Relaxed crystal structures

ScSbO4 (P-421m), relaxed in r2SCAN+rVV10:
{"group": "P-42_1m", "cell": {"a": 4.699, "c": 6.371}, "sites": [["Sc", "2c", 0, 0.5, 0.1165], ["Sb", "2c", 0, 0.5, 0.6225], ["O", "4e", 0.3089, 0.8089, 0.1441], ["O", "4e", 0.3021, 0.8021, 0.6137]]}

ScAsO4 (P21/c), relaxed in r2SCAN+rVV10:
{"group": "P2_1/c", "cell": {"a": 5.415, "b": 4.56, "c": 5.316, "beta": 109.73}, "sites": [["Sc", "2a", 0, 0, 0], ["As", "2d", 0.5, 0, 0.5], ["O", "4e", 0.1858, 0.1621, 0.3827], ["O", "4e", 0.3646, 0.7288, 0.6882]]}

ScSbO4 (I41/a), relaxed in r2SCAN+rVV10:
{"group": "I4_1/a", "origin": 2, "cell": {"a": 9.403, "c": 6.376}, "sites": [["Sc", "8c", 0, 0, 0], ["Sb", "8d", 0, 0, 0.5], ["O", "16f", 0.151, 0.1621, 0.984], ["O", "16f", 0.1539, 0.146, 0.5129]]}

ScSbO4 (P2/c), relaxed in r2SCAN+rVV10:
{"group": "P2/c", "cell": {"a": 4.707, "b": 6.373, "c": 9.389, "beta": 89.94}, "sites": [["Sc", "2a", 0, 0, 0], ["Sc", "2f", 0.5, 0.2402, 0.25], ["Sb", "2c", 0, 0.5, 0], ["Sb", "2f", 0.5, 0.7459, 0.25], ["O", "4g", 0.3064, 0.9795, 0.1561], ["O", "4g", 0.3002, 0.5093, 0.1522], ["O", "4g", 0.8214, 0.2657, 0.0979], ["O", "4g", 0.7895, 0.7359, 0.095]]}

ScTaO4 (P21/c), relaxed in r2SCAN+rVV10:
{"group": "P2_1/c", "cell": {"a": 5.693, "b": 4.761, "c": 5.666, "beta": 112.86}, "sites": [["Sc", "2a", 0, 0, 0], ["Ta", "2d", 0.5, 0, 0.5], ["O", "4e", 0.1678, 0.1833, 0.3641], ["O", "4e", 0.3622, 0.7072, 0.6681]]}
